Relaxed point defects in Zn4V2O9 (P21)

Each is one defect in a periodic cell, named by the atoms that it adds and removes. Nearby atoms may have rearranged, and its site needn't be the most stable one. Unless it was free, the lattice is the bulk crystal's, which may come from another functional.

Zr in place of one V atom (O72V15Zn32Zr, charge +3), loosely relaxed in r2SCAN:
120
Lattice="-4.9793 0 -9.155 9.6683 -8.135 -0.0452 -9.6683 -8.135 0.0452" pbc="T T T"
V -3.603 -6.779 -9.142
V -0.002 -6.738 -8.899
V -9.561 -6.604 -8.845
O -1.833 -11.169 -8.718
Zr -12.896 -6.978 -8.74
O -6.493 -4.325 -8.698
O -1.942 -3.237 -8.75
O -6.766 -12.313 -8.527
O -5.183 -14.573 -8.385
Zn -3.505 -10.185 -8.42
O -5.26 -6.737 -8.443
Zn -3.619 -2.409 -8.225
O -8.958 -10.684 -8.147
O 0.841 -10.608 -8.101
O -9.279 -5.145 -8.103
O -6.504 -9.52 -7.975
O 0.045 -5.288 -8.033
O -13.266 -8.688 -7.907
O -6.183 -1.634 -7.869
O -0.392 -7.977 -7.766
O -2.615 -6.374 -7.774
O -9.566 -7.808 -7.6
O -2.054 -14.319 -7.429
Zn -1.992 -4.602 -7.27
Zn 4.159 -8.093 -7.203
Zn -5.456 -5.101 -7.151
Zn -2.099 -12.448 -7.122
Zn -5.381 -13.119 -6.997
O -3.951 -11.847 -6.993
Zn -5.437 -8.179 -6.979
Zn -8.389 -9.218 -6.908
Zn 1.088 -4.076 -6.858
O -3.938 -3.873 -6.908
O -3.688 -9.07 -6.805
Zn 0.943 -9.101 -6.761
Zn 1.083 -12.109 -6.736
Zn -2.061 -7.937 -6.579
O 2.383 -7.899 -6.226
Zn -10.793 -7.355 -6.091
O -7.134 -5.116 -6.01
O 2.594 -5.099 -6.047
O -4.738 -14.919 -5.85
O -7.17 -7.951 -5.936
O -0.837 -3.926 -5.859
O -0.762 -11.995 -5.788
O -4.868 -6.616 -5.821
O -8.064 -10.662 -5.571
Zn -4.062 -10.548 -5.552
O -10.604 -9.233 -5.619
O -0.849 -9.16 -5.566
O 1.548 -10.604 -5.471
V 2.227 -6.541 -5.13
Zn -4.212 -3.385 -5.101
V -7.506 -6.52 -5.04
O -2.336 -6.745 -4.934
V -1.09 -2.553 -4.827
O -2.249 -14.826 -4.689
V -1.03 -10.627 -4.732
O -9.195 -6.538 -4.717
O 0.625 -6.436 -4.685
O -5.564 -10.551 -4.412
V -3.963 -6.589 -4.395
V -3.933 -14.814 -4.338
O 4.033 -10.589 -4.335
O -2.668 -10.76 -4.19
V -7.191 -10.679 -4.072
O -2.679 -2.678 -4.15
V 2.407 -10.592 -3.971
O 3.231 -6.631 -3.717
O -4.165 -4.991 -3.732
O -4.176 -13.288 -3.588
O -6.562 -6.474 -3.592
Zn -0.918 -6.485 -3.607
O -0.054 -2.581 -3.432
Zn -0.864 -14.586 -3.324
O -0.085 -10.565 -3.298
O 5.515 -8.011 -3.274
O -4.239 -7.897 -3.253
O 2.136 -9.117 -3.086
O 2.268 -3.983 -3.142
O -7.513 -9.303 -3.021
O 2.178 -11.994 -2.879
Zn -3.029 -11.971 -2.593
Zn -2.903 -3.857 -2.486
Zn -6.092 -8.067 -2.374
Zn 3.668 -8.135 -2.387
Zn 3.739 -5.1 -2.441
O -1.29 -4.978 -2.377
Zn -5.967 -5.018 -2.324
O -1.354 -13.05 -2.202
Zn 0.367 -12.131 -2.15
Zn -9.327 -9.143 -2.24
O -1.059 -7.791 -2.167
Zn 0.495 -4.107 -2.211
O -1.112 -16.087 -2.138
Zn 0.41 -9.008 -2.067
Zn -2.879 -8.521 -1.979
Zn 6.731 -8.562 -1.861
O -8.24 -7.4 -1.754
O 1.08 -14.207 -1.51
O -4.715 -11.945 -1.472
O -2.494 -10.341 -1.393
O -4.62 -3.908 -1.405
O -2.428 -2.251 -1.302
O 1.26 -5.614 -1.184
O 4.623 -9.336 -1.113
O 3.821 -6.597 -1.058
O -5.379 -9.262 -0.967
O -6.001 -6.528 -0.833
Zn -1.45 -6.147 -0.799
O 0.27 -2.57 -0.787
O -3.207 -6.993 -0.656
O 0.141 -10.769 -0.63
Zn -1.551 -14.086 -0.536
O 1.563 -8.417 -0.501
O 6.538 -7.081 -0.435
V -5.163 -10.785 -0.262
V 4.694 -10.797 -0.27
V -1.53 -10.744 -0.002
V -1.346 -2.685 -0.023

Zr in place of one V atom (O72V15Zn32Zr, atomic moments summing to 0.9 μB), loosely relaxed in r2SCAN:
120
Lattice="-4.9793 0 -9.155 9.6683 -8.135 -0.0452 -9.6683 -8.135 0.0452" pbc="T T T"
V 0.017 -6.731 -8.909
V -9.625 -6.749 -8.814
O -1.85 -3.097 -8.754
O -1.859 -11.215 -8.669
O -6.63 -12.368 -8.607
O -6.666 -4.341 -8.6
O -5.228 -6.661 -8.467
O -5.256 -14.744 -8.409
Zn -3.516 -10.217 -8.39
Zn -3.539 -2.114 -8.445
O 0.845 -10.66 -8.184
O -8.842 -10.68 -8.102
O 3.392 -9.69 -8.005
O -9.465 -5.278 -8.028
O 0.09 -5.283 -8.042
O -6.395 -9.577 -7.937
O -0.391 -7.978 -7.782
O -2.58 -6.303 -7.81
O -2.368 -14.445 -7.584
O -9.892 -7.982 -7.644
Zn -2.068 -4.492 -7.271
Zn -5.389 -13.182 -7.082
Zn -2.127 -12.607 -7.139
Zn 4.191 -8.127 -7.101
Zn -5.399 -4.972 -7.092
O -3.918 -3.707 -7.058
O -3.962 -11.888 -6.989
Zn -5.459 -8.118 -6.998
O -3.626 -0.881 -6.877
Zn 1.058 -12.163 -6.802
Zn -8.561 -9.156 -6.773
Zn 0.949 -9.11 -6.848
O -3.694 -9.045 -6.819
Zn 1.058 -4.07 -6.81
Zn -2.066 -7.916 -6.588
Zn -11.638 -7.902 -6.447
O 2.361 -7.897 -6.177
O 2.572 -5.081 -6.066
O -7.251 -7.871 -6.042
O -7.1 -5.026 -5.993
O -4.889 -6.55 -5.856
O -0.828 -3.908 -5.861
O -4.851 -14.812 -5.79
O -0.801 -12.037 -5.835
Zn -4.05 -10.554 -5.58
O 1.468 -10.571 -5.57
O -0.878 -9.188 -5.58
Zn -4.019 -2.385 -5.616
O -8.113 -10.649 -5.503
O -10.5 -9.214 -5.514
V 2.211 -6.508 -5.116
O -2.311 -6.722 -4.986
V -7.411 -6.452 -5.03
O -2.29 -14.905 -4.826
V -1.024 -10.668 -4.766
V -1.032 -2.559 -4.766
O 0.609 -6.361 -4.666
O 4.077 -10.28 -4.644
O -9.011 -6.346 -4.562
O -5.568 -10.462 -4.452
V -3.948 -6.579 -4.412
V -3.944 -14.779 -4.341
O -2.665 -10.799 -4.215
V 2.48 -10.442 -4.164
O -2.668 -2.632 -4.216
V -7.182 -10.571 -4.044
O 3.183 -6.558 -3.684
O -4.054 -5.085 -3.67
O -4.145 -13.262 -3.592
O -6.426 -6.504 -3.591
Zn -0.957 -6.499 -3.592
Zn -0.879 -14.628 -3.501
O -0.116 -10.641 -3.308
O -4.129 -7.952 -3.308
O 5.522 -7.981 -3.263
O -0.065 -2.547 -3.335
O 2.33 -11.839 -3.18
O 2.095 -9.046 -3.166
O -7.512 -9.103 -3.148
O 2.31 -3.826 -3.033
Zn -2.951 -11.987 -2.591
Zn -2.999 -3.846 -2.576
Zn -5.951 -8.143 -2.417
Zn 3.649 -8.121 -2.399
Zn 3.73 -5.062 -2.427
O -1.343 -4.975 -2.357
O -1.333 -13.115 -2.3
Zn 0.452 -12.155 -2.191
O -1.05 -7.8 -2.15
Zn -6.261 -5.06 -2.177
Zn 0.464 -4.143 -2.199
O -0.982 -15.977 -2.11
Zn -9.235 -9.158 -2.059
Zn 0.417 -9.037 -2.071
Zn -2.867 -8.543 -1.936
Zn 6.85 -8.539 -1.94
O 1.482 -13.518 -1.391
O -4.615 -12.062 -1.398
O -2.446 -10.372 -1.376
O -4.741 -3.973 -1.421
O -2.482 -2.269 -1.376
O 1.321 -5.645 -1.271
O -5.096 -9.367 -1.114
O 4.476 -9.405 -1.145
O 3.852 -6.59 -1.066
O -5.917 -6.717 -0.911
Zn -1.502 -6.12 -0.768
Zn -1.492 -14.208 -0.677
O 0.19 -10.693 -0.683
O 0.143 -2.786 -0.702
O -8.117 -8.712 -0.513
O 1.603 -8.38 -0.499
O -3.157 -7.121 -0.465
O 6.532 -7.125 -0.464
V -5.009 -10.818 -0.264
V 4.622 -10.847 -0.305
V -1.459 -10.756 0.004
Zr -8.06 -6.79 -0.005
V 1.396 -6.749 -0.007
V -1.483 -2.723 -0.005

Zr in place of one V atom (O72V15Zn32Zr, charge +2, atomic moments summing to 0.9 μB), loosely relaxed in r2SCAN:
120
Lattice="-4.9793 0 -9.155 9.6683 -8.135 -0.0452 -9.6683 -8.135 0.0452" pbc="T T T"
V -6.391 -2.721 -9.146
V -9.56 -6.685 -8.858
V -0.021 -6.746 -8.886
Zr -12.868 -7.011 -8.755
O -1.894 -3.278 -8.775
O -1.856 -11.208 -8.704
O -6.56 -4.362 -8.672
O -6.691 -12.35 -8.579
O -5.243 -6.743 -8.464
O -5.171 -14.649 -8.386
Zn -3.513 -10.205 -8.388
Zn -3.599 -2.489 -8.264
O -8.901 -10.758 -8.124
O 0.845 -10.647 -8.146
O -9.31 -5.227 -8.101
O -6.515 -9.533 -7.959
O -13.237 -8.76 -8.05
O 0.038 -5.323 -7.969
O -0.417 -8.023 -7.797
O -2.611 -6.379 -7.787
O -6.201 -1.666 -7.85
O -9.588 -7.884 -7.62
O -2.1 -14.353 -7.406
Zn -1.97 -4.623 -7.262
Zn 4.15 -8.122 -7.217
Zn -5.459 -5.123 -7.165
Zn -2.167 -12.472 -7.099
Zn -5.389 -13.17 -7.049
O -4.003 -11.853 -6.961
Zn -5.428 -8.185 -7.002
Zn -8.369 -9.249 -6.917
O -3.931 -3.902 -6.927
Zn 1.061 -12.145 -6.763
O -3.695 -9.081 -6.79
Zn 0.926 -9.118 -6.789
Zn 1.058 -4.083 -6.762
Zn -2.071 -7.952 -6.586
O 2.356 -7.901 -6.235
Zn -10.75 -7.32 -6.063
O 2.608 -5.095 -6.06
O -7.13 -5.123 -6.003
O -7.167 -7.947 -5.948
O 4.959 -6.898 -5.879
O -0.841 -3.905 -5.857
O -0.78 -12.012 -5.816
O -4.878 -6.626 -5.823
O -10.627 -9.214 -5.58
O -0.868 -9.17 -5.567
O -8.072 -10.621 -5.495
Zn -4.137 -10.564 -5.516
O 1.52 -10.606 -5.528
V 2.205 -6.535 -5.147
Zn -4.198 -3.351 -5.131
O -2.32 -6.692 -4.977
V -7.494 -6.532 -5.036
O -9.191 -6.55 -4.757
V -1.094 -2.54 -4.806
V -1.052 -10.647 -4.75
O 0.596 -6.376 -4.728
O -2.22 -14.834 -4.63
O 4.063 -10.44 -4.497
V -3.94 -6.57 -4.418
V -3.909 -14.824 -4.336
O -5.616 -10.328 -4.337
O -2.689 -10.784 -4.2
V 2.449 -10.54 -4.07
O -2.688 -2.676 -4.133
V -7.237 -10.529 -3.973
O -4.192 -4.972 -3.767
O -4.222 -13.26 -3.684
O 3.165 -6.616 -3.716
O -6.577 -6.521 -3.56
Zn -0.916 -6.498 -3.611
O -0.058 -2.589 -3.425
Zn -0.778 -14.635 -3.288
O -0.111 -10.575 -3.32
O -4.172 -7.874 -3.271
O 5.518 -7.961 -3.209
O 2.127 -9.108 -3.126
O 2.308 -3.86 -3.079
O 2.244 -11.955 -3.046
O -7.611 -9.141 -2.898
Zn -2.992 -12.055 -2.629
Zn 3.739 -5.097 -2.485
Zn -2.915 -3.866 -2.488
Zn -5.985 -8.137 -2.39
Zn 3.654 -8.128 -2.392
Zn -5.972 -5.022 -2.379
O -1.32 -4.995 -2.375
O -1.318 -13.079 -2.22
O -1.043 -7.812 -2.184
Zn 0.48 -4.138 -2.221
Zn 0.38 -12.049 -2.138
Zn -9.409 -9.24 -2.097
Zn 0.437 -9.015 -2.07
O -1.036 -16.029 -1.968
Zn -2.846 -8.576 -1.995
Zn 6.766 -8.537 -1.845
O -8.523 -6.537 -1.757
O -4.632 -12.082 -1.432
O -2.488 -10.389 -1.395
O -4.639 -3.973 -1.406
O -2.439 -2.247 -1.31
O 1.277 -5.641 -1.234
O 1.325 -13.5 -1.109
O 4.555 -9.405 -1.137
O -5.251 -9.387 -1.037
O 3.81 -6.597 -1.048
O -6.025 -6.695 -0.836
Zn -1.448 -6.184 -0.818
O 0.216 -2.663 -0.755
O -3.201 -7.047 -0.665
Zn -1.524 -14.154 -0.568
O 0.143 -10.682 -0.639
O 1.61 -8.416 -0.507
O 6.519 -7.092 -0.405
V -5.083 -10.883 -0.27
V 4.658 -10.842 -0.284
V -1.527 -10.758 -0.002
V 1.403 -6.784 -0.012

C in place of one O atom (CO71V16Zn32), loosely relaxed in r2SCAN:
120
Lattice="-4.9793 0 -9.155 9.6683 -8.135 -0.0452 -9.6683 -8.135 0.0452" pbc="T T T"
V -6.374 -10.813 -9.112
V -3.592 -6.748 -9.111
C -4.77 -15.396 -8.985
V 0.084 -6.741 -8.95
V -9.668 -6.78 -8.823
O -6.573 -4.355 -8.653
O -1.867 -3.07 -8.747
O -1.796 -11.038 -8.619
O -6.441 -12.434 -8.55
Zn -3.516 -10.14 -8.353
O -5.244 -6.695 -8.424
Zn -3.584 -2.194 -8.34
O 0.909 -10.7 -8.209
O -8.854 -10.675 -8.072
O -9.477 -5.305 -8.06
O 0.149 -5.296 -8.086
O 3.368 -9.76 -7.931
O -6.346 -9.637 -7.902
O -0.308 -7.984 -7.791
O -2.55 -6.309 -7.788
O -2.403 -14.317 -7.663
O -9.958 -7.975 -7.625
Zn 4.296 -8.052 -7.273
Zn -2.119 -4.485 -7.24
Zn -2.139 -12.486 -7.13
Zn -5.43 -5.001 -7.054
Zn -5.485 -8.135 -6.957
O -3.951 -3.775 -6.978
Zn -5.437 -12.903 -6.874
O -3.932 -11.742 -6.924
Zn 1.055 -9.107 -6.895
Zn 1.019 -12.178 -6.798
O -3.676 -8.962 -6.775
Zn 0.989 -4.051 -6.79
O -3.62 -0.946 -6.838
Zn -8.662 -9.157 -6.7
Zn -1.997 -7.884 -6.59
Zn -11.718 -7.922 -6.516
O 2.451 -7.859 -6.26
O -4.9 -14.631 -5.963
O -7.282 -7.904 -6.028
O -7.144 -5.057 -6.018
O 2.489 -5.023 -6.018
O -0.847 -3.925 -5.867
O -0.788 -12.038 -5.821
O -4.938 -6.572 -5.774
O 1.468 -10.546 -5.595
O -0.898 -9.186 -5.566
Zn -4.059 -2.395 -5.574
O -8.12 -10.632 -5.458
Zn -4.016 -10.405 -5.48
O -10.532 -9.229 -5.498
V 2.217 -6.524 -5.153
O -2.386 -14.844 -4.985
O -2.314 -6.698 -4.956
V -7.456 -6.474 -5.03
V -1.066 -2.582 -4.755
V -1.016 -10.658 -4.746
O 0.617 -6.503 -4.67
O 4.045 -10.408 -4.575
O -9.07 -6.38 -4.635
V -4.032 -14.74 -4.46
O -5.589 -10.469 -4.409
V -3.945 -6.619 -4.376
O -2.644 -10.808 -4.152
V 2.434 -10.505 -4.154
O -2.698 -2.693 -4.187
V -7.205 -10.596 -3.992
Zn -0.995 -14.629 -3.656
O 3.225 -6.564 -3.745
O -4.13 -13.281 -3.589
Zn -0.937 -6.518 -3.566
O 5.458 -8.005 -3.461
O -6.547 -6.536 -3.54
O -4.129 -5.177 -3.524
O -0.083 -2.618 -3.353
O 2.225 -11.965 -3.266
O -0.087 -10.619 -3.31
O -4.144 -8.02 -3.321
O 2.123 -9.109 -3.119
O -7.547 -9.182 -3
O 2.298 -3.882 -3.027
Zn -2.975 -3.898 -2.552
Zn -2.903 -12.059 -2.539
O -1.178 -16.087 -2.397
Zn -5.973 -8.167 -2.426
Zn 3.653 -8.118 -2.435
Zn 3.73 -5.08 -2.412
O -1.251 -13.168 -2.325
Zn -6.16 -5.015 -2.273
O -1.323 -5.01 -2.328
Zn 0.454 -12.167 -2.14
Zn -9.35 -9.117 -2.112
Zn 0.426 -9.035 -2.054
O -1.074 -7.833 -2.128
Zn 0.46 -4.116 -2.123
Zn 6.687 -8.619 -2.039
Zn -2.881 -8.63 -1.919
O -4.621 -12.06 -1.392
O -4.762 -3.932 -1.391
O -2.448 -2.301 -1.377
O -2.421 -10.451 -1.324
O 4.654 -9.33 -1.2
O 1.319 -5.618 -1.194
O -5.073 -9.37 -1.1
O 3.893 -6.604 -1.096
O 1.747 -13.116 -1.034
Zn -1.253 -14.552 -0.878
O -6.021 -6.805 -0.891
Zn -1.516 -6.182 -0.756
O 0.227 -10.66 -0.676
O 0.211 -2.607 -0.709
O 1.621 -8.36 -0.486
O -8.541 -8.108 -0.501
O -3.21 -7.152 -0.489
O 6.581 -7.12 -0.537
V 4.666 -10.774 -0.307
V -5.008 -10.825 -0.248
V 1.837 -14.545 -0.075
V -1.457 -2.716 0.002

C in place of one O atom (CO71V16Zn32, charge +2), loosely relaxed in r2SCAN:
120
Lattice="-4.9793 0 -9.155 9.6683 -8.135 -0.0452 -9.6683 -8.135 0.0452" pbc="T T T"
V -3.604 -6.732 -9.152
V -6.444 -10.815 -9.135
V -12.972 -6.846 -8.955
V 0.177 -6.804 -8.907
V -9.722 -6.667 -8.866
O -1.854 -11.125 -8.752
O -6.58 -4.409 -8.681
O -1.836 -3.006 -8.742
O -6.523 -12.495 -8.633
O -5.248 -6.681 -8.486
Zn -3.498 -10.119 -8.391
Zn -3.539 -2.028 -8.445
O -8.801 -10.731 -8.158
O 0.785 -10.647 -8.078
O 0.259 -5.352 -8.107
O -9.462 -5.247 -8.027
O -6.279 -1.74 -7.969
O -6.373 -9.654 -7.911
Zn 3.293 -7.951 -7.91
O -0.449 -7.957 -7.801
O -2.578 -6.214 -7.839
O -2.248 -14.364 -7.694
O -9.835 -7.956 -7.724
C -4.455 -15.697 -7.317
Zn -2.199 -4.391 -7.263
Zn -2.122 -12.5 -7.199
Zn -5.415 -4.919 -7.066
Zn -5.429 -12.846 -6.97
Zn -5.475 -8.104 -7.009
O -3.995 -3.542 -7.038
O -3.911 -11.748 -6.95
O -3.731 -0.557 -6.861
Zn -8.552 -9.182 -6.824
O -3.688 -8.949 -6.812
Zn 1.002 -4.069 -6.787
Zn 1.023 -12.166 -6.742
Zn 0.77 -9.189 -6.701
Zn -2.074 -7.824 -6.587
Zn -11.418 -7.758 -6.442
O -4.599 -14.77 -6.275
O 2.152 -7.859 -6.277
O -7.245 -7.886 -6.087
O 2.57 -5.099 -6.083
O -7.119 -5.022 -5.992
O -4.892 -6.503 -5.853
O -0.854 -3.94 -5.917
O -0.83 -11.982 -5.818
O -10.505 -9.248 -5.61
Zn -4.209 -2.277 -5.58
O -8.09 -10.653 -5.535
Zn -4.019 -10.398 -5.53
O -0.896 -9.143 -5.524
O 1.51 -10.619 -5.438
V -7.464 -6.478 -5.074
V 2.191 -6.528 -5.144
O -2.325 -6.663 -4.963
O -2.305 -14.865 -4.894
V -1.077 -2.575 -4.825
V -1.038 -10.643 -4.704
O -9.09 -6.408 -4.688
V -3.987 -14.807 -4.49
O -5.578 -10.477 -4.451
O 0.68 -6.333 -4.475
O 4.026 -10.528 -4.388
V -3.968 -6.585 -4.411
O -2.73 -2.619 -4.294
O -2.677 -10.732 -4.152
V -7.19 -10.606 -4.053
V 2.407 -10.607 -3.967
O 3.412 -6.698 -3.912
O -4.157 -13.305 -3.737
Zn -0.913 -14.62 -3.563
O -6.546 -6.541 -3.604
Zn -0.979 -6.539 -3.557
O -4.165 -5.125 -3.559
O -4.198 -7.974 -3.365
O 5.625 -7.995 -3.397
O -0.107 -2.58 -3.418
O -0.078 -10.636 -3.289
O -7.537 -9.197 -3.058
O 2.139 -9.126 -3.066
O 2.322 -3.936 -3.138
O 2.216 -12.021 -2.883
Zn -2.983 -11.992 -2.626
Zn -2.946 -3.849 -2.637
Zn 3.744 -5.117 -2.469
O -1.336 -13.07 -2.41
Zn 3.727 -8.173 -2.426
Zn -6.039 -8.11 -2.389
Zn -5.925 -5.049 -2.364
O -1.319 -4.981 -2.367
Zn 0.502 -4.178 -2.267
O -1.021 -15.953 -2.134
Zn -9.261 -9.122 -2.063
O -1.109 -7.838 -2.117
Zn 0.439 -12.214 -2.024
Zn 0.395 -9.034 -2.026
Zn 6.841 -8.594 -1.961
Zn -2.951 -8.573 -1.937
O -4.653 -12.006 -1.485
O -4.628 -3.914 -1.363
O -2.402 -2.308 -1.395
O -2.433 -10.396 -1.349
O 1.412 -5.669 -1.295
O 4.727 -9.317 -1.157
O 4.187 -6.611 -1.193
O -5.065 -9.3 -1.114
O -6.121 -6.589 -0.926
Zn -1.36 -14.207 -0.822
Zn -1.553 -6.147 -0.783
O 0.274 -2.707 -0.807
O 0.189 -10.7 -0.653
O 0.667 -13.796 -0.586
O -3.31 -7.001 -0.619
O 1.65 -8.356 -0.489
O -8.13 -8.461 -0.402
V -5.003 -10.785 -0.301
V 4.681 -10.781 -0.289
O 6.876 -7.296 -0.154
V -1.36 -2.815 -0.101

C in place of one O atom (CO71V16Zn32, charge +4), loosely relaxed in r2SCAN:
120
Lattice="-4.9793 0 -9.155 9.6683 -8.135 -0.0452 -9.6683 -8.135 0.0452" pbc="T T T"
V -6.302 -10.863 -9.145
C 4.189 -7.72 -9.108
V -3.614 -6.769 -9.121
V -0.017 -6.692 -8.962
V -9.625 -6.755 -8.791
O -1.879 -3.019 -8.8
O -6.457 -12.515 -8.574
O -1.661 -11.007 -8.618
O 3.546 -8.715 -8.586
O -6.476 -3.979 -8.509
Zn -3.443 -10.137 -8.393
O -5.288 -6.681 -8.421
Zn -3.595 -2.303 -8.27
O 1.14 -10.513 -8.237
O -8.906 -10.625 -8.078
O 0.002 -5.232 -8.091
O -9.424 -5.296 -8.016
O -6.302 -9.717 -7.928
O -0.354 -7.967 -7.833
O -2.588 -6.362 -7.801
O -2.559 -14.294 -7.738
O -10.088 -7.928 -7.634
Zn -1.991 -4.55 -7.374
Zn -2.156 -12.455 -7.089
Zn -5.401 -5.077 -7.081
Zn -5.511 -8.19 -6.979
O -3.886 -3.886 -7.015
Zn -5.429 -12.942 -6.861
O -3.94 -11.768 -6.942
Zn 1.077 -12.142 -6.796
Zn 0.886 -9.056 -6.762
O -3.678 -8.995 -6.809
Zn 1.025 -4.051 -6.842
Zn -8.726 -9.163 -6.686
O -3.667 -1.065 -6.723
Zn -2.03 -7.908 -6.598
Zn -11.732 -8.043 -6.382
Zn 4.267 -8.485 -6.324
O 2.416 -8.009 -6.087
O -7.332 -7.915 -6.07
O 2.482 -5.11 -6.092
O -4.843 -14.7 -5.996
O -7.108 -5.08 -6.026
O -0.765 -12 -5.862
O -0.841 -3.941 -5.895
O -4.925 -6.651 -5.792
O -0.849 -9.152 -5.571
O -8.079 -10.679 -5.478
O 1.488 -10.597 -5.547
Zn -4.045 -10.421 -5.504
O -10.465 -9.261 -5.463
Zn -3.98 -2.732 -5.49
V 2.18 -6.53 -5.118
O -2.312 -14.81 -4.998
O -2.294 -6.658 -4.998
V -7.474 -6.499 -5.047
V -1.005 -10.644 -4.76
V -1.033 -2.651 -4.769
O 4.044 -10.287 -4.742
O 0.588 -6.46 -4.654
O -9.069 -6.363 -4.59
V -3.964 -14.678 -4.482
O -5.579 -10.366 -4.365
V -3.912 -6.604 -4.431
O -2.629 -10.775 -4.182
V 2.472 -10.526 -4.134
O -2.64 -2.738 -4.137
V -7.2 -10.603 -3.998
O 3.205 -6.531 -3.744
Zn -0.976 -14.646 -3.553
O -4.131 -13.216 -3.641
O -6.535 -6.586 -3.562
Zn -0.955 -6.566 -3.568
O -4.153 -5.09 -3.632
O 5.465 -7.933 -3.503
O -0.051 -2.758 -3.364
O -0.05 -10.639 -3.34
O -4.077 -7.967 -3.341
O 2.335 -11.951 -3.099
O 2.156 -9.126 -3.148
O -7.603 -9.186 -2.978
O 2.332 -3.885 -3.045
Zn -2.902 -12.02 -2.574
Zn -5.915 -8.27 -2.625
Zn -5.855 -4.982 -2.548
Zn -2.905 -3.99 -2.541
Zn 3.652 -8.094 -2.439
Zn 3.769 -5.047 -2.417
O -1.154 -16.114 -2.286
O -1.264 -13.149 -2.297
Zn -9.416 -9.209 -2.309
O -1.318 -5.089 -2.254
Zn 0.48 -12.183 -2.223
O -1.093 -7.917 -2.165
Zn 0.436 -9.083 -2.069
Zn 0.469 -4.165 -2.113
Zn 6.656 -8.508 -2.024
Zn -2.91 -8.692 -1.931
O -4.612 -11.984 -1.411
O -2.377 -2.34 -1.449
O -2.371 -10.468 -1.313
O 4.764 -9.337 -1.28
O -4.632 -3.936 -1.332
O 1.299 -5.59 -1.152
O -5.074 -9.259 -1.125
O 3.8 -6.596 -1.113
O -6.024 -6.61 -0.925
O 1.203 -13.436 -0.825
Zn -1.45 -6.393 -0.824
O 0.301 -10.748 -0.697
O 0.188 -2.439 -0.69
Zn -1.45 -14.176 -0.604
O 6.461 -6.991 -0.601
O 1.582 -8.38 -0.525
O -3.197 -7.197 -0.424
V -5.02 -10.747 -0.28
V 4.801 -10.73 -0.304
O -8.856 -7.937 -0.06
V -7.625 -6.539 -0.124
V -1.479 -2.461 -0.03

C in place of one O atom (CO71V16Zn32, charge -1, atomic moments summing to 0.7 μB), relaxed in r2SCAN:
120
Lattice="-4.9793 0 -9.155 9.6683 -8.135 -0.0452 -9.6683 -8.135 0.0452" pbc="T T T"
V -3.544 -6.73 -9.139
V 0.028 -6.746 -8.919
V -9.585 -6.753 -8.84
O -1.858 -11.184 -8.696
O -1.879 -3.067 -8.739
O -6.561 -4.298 -8.642
C -5.187 -14.763 -8.513
O -6.673 -12.256 -8.489
Zn -3.52 -10.209 -8.386
O -5.189 -6.654 -8.433
Zn -3.492 -1.998 -8.436
O 0.831 -10.657 -8.154
O -8.874 -10.626 -8.09
O 0.16 -5.296 -8.075
O 3.375 -9.662 -7.999
O -6.365 -9.488 -8.012
O -9.455 -5.278 -8.046
O -2.447 -14.448 -7.789
O -0.354 -7.975 -7.754
O -2.548 -6.305 -7.774
O -9.973 -7.975 -7.68
Zn -2.156 -12.625 -7.215
Zn -2.124 -4.459 -7.241
Zn -5.427 -13.2 -7.125
Zn 4.219 -8.066 -7.132
Zn -5.387 -4.985 -7.07
O -3.981 -11.905 -6.992
Zn -5.446 -8.122 -6.975
O -3.94 -3.736 -6.999
Zn 1.096 -4.051 -6.853
Zn 1.032 -12.183 -6.798
O -3.674 -9.055 -6.802
Zn 0.968 -9.122 -6.805
O -3.66 -0.896 -6.823
Zn -8.667 -9.125 -6.726
Zn -2.034 -7.923 -6.567
Zn -11.696 -7.908 -6.543
O 2.386 -7.926 -6.133
O -7.277 -7.892 -6.049
O 2.558 -5.088 -6.039
O -7.101 -5.048 -6.028
O -0.837 -12.066 -5.874
O -0.814 -3.898 -5.891
O -4.901 -6.59 -5.808
O 4.733 -6.623 -5.765
Zn -4.049 -10.582 -5.574
O -0.87 -9.22 -5.563
Zn -4.049 -2.393 -5.596
O -8.081 -10.642 -5.518
O 1.484 -10.621 -5.548
O -10.509 -9.209 -5.524
V 2.202 -6.519 -5.103
O -2.319 -14.87 -4.955
O -2.314 -6.733 -4.95
V -7.43 -6.467 -5.049
V -1.03 -10.714 -4.766
V -1.037 -2.565 -4.779
O 0.578 -6.401 -4.72
O 4.07 -10.414 -4.556
O -9.038 -6.34 -4.613
V -3.945 -14.775 -4.353
O -5.562 -10.446 -4.438
V -3.95 -6.619 -4.378
O -2.666 -10.842 -4.209
O -2.67 -2.668 -4.208
V 2.465 -10.543 -4.117
V -7.18 -10.57 -4.043
Zn -0.935 -14.636 -3.611
O 3.09 -6.565 -3.616
O -6.485 -6.54 -3.599
Zn -0.93 -6.499 -3.578
O -4.1 -5.148 -3.574
O -4.136 -13.293 -3.528
O -0.058 -2.569 -3.372
O -0.11 -10.712 -3.32
O -4.137 -7.994 -3.296
O 5.475 -8.013 -3.339
O 2.292 -11.947 -3.124
O -7.534 -9.128 -3.112
O 2.107 -9.137 -3.124
O 2.32 -3.834 -3.043
Zn -2.967 -3.872 -2.572
Zn -2.932 -12.017 -2.543
Zn -5.995 -8.133 -2.386
Zn 3.617 -8.118 -2.393
Zn 3.726 -5.069 -2.405
O -1.089 -16.041 -2.265
O -1.311 -13.16 -2.321
O -1.312 -4.986 -2.336
O -1.027 -7.825 -2.158
Zn -6.139 -5.079 -2.207
Zn 0.483 -4.093 -2.175
Zn 0.464 -12.243 -2.119
Zn -9.243 -9.079 -2.057
Zn 0.416 -9.09 -2.068
Zn 6.75 -8.615 -1.993
Zn -2.86 -8.544 -1.918
O -4.63 -12.058 -1.373
O -2.451 -10.384 -1.388
O -4.698 -3.908 -1.413
O -2.441 -2.286 -1.367
O 1.575 -13.576 -1.233
O 1.315 -5.582 -1.206
O -5.135 -9.37 -1.111
O 4.547 -9.351 -1.142
O -5.716 -6.656 -1.02
O 3.806 -6.594 -1.035
Zn -1.392 -14.472 -0.852
Zn -1.447 -6.158 -0.763
O 0.214 -10.731 -0.69
O 0.238 -2.606 -0.735
O 6.489 -7.154 -0.559
O -8.089 -8.366 -0.507
O 1.598 -8.364 -0.497
O -3.074 -7.174 -0.4
V 4.64 -10.806 -0.294
V -5.03 -10.807 -0.25
V 1.518 -14.833 -0.036
V -1.447 -10.724 0.003
V -1.401 -2.679 -0.019
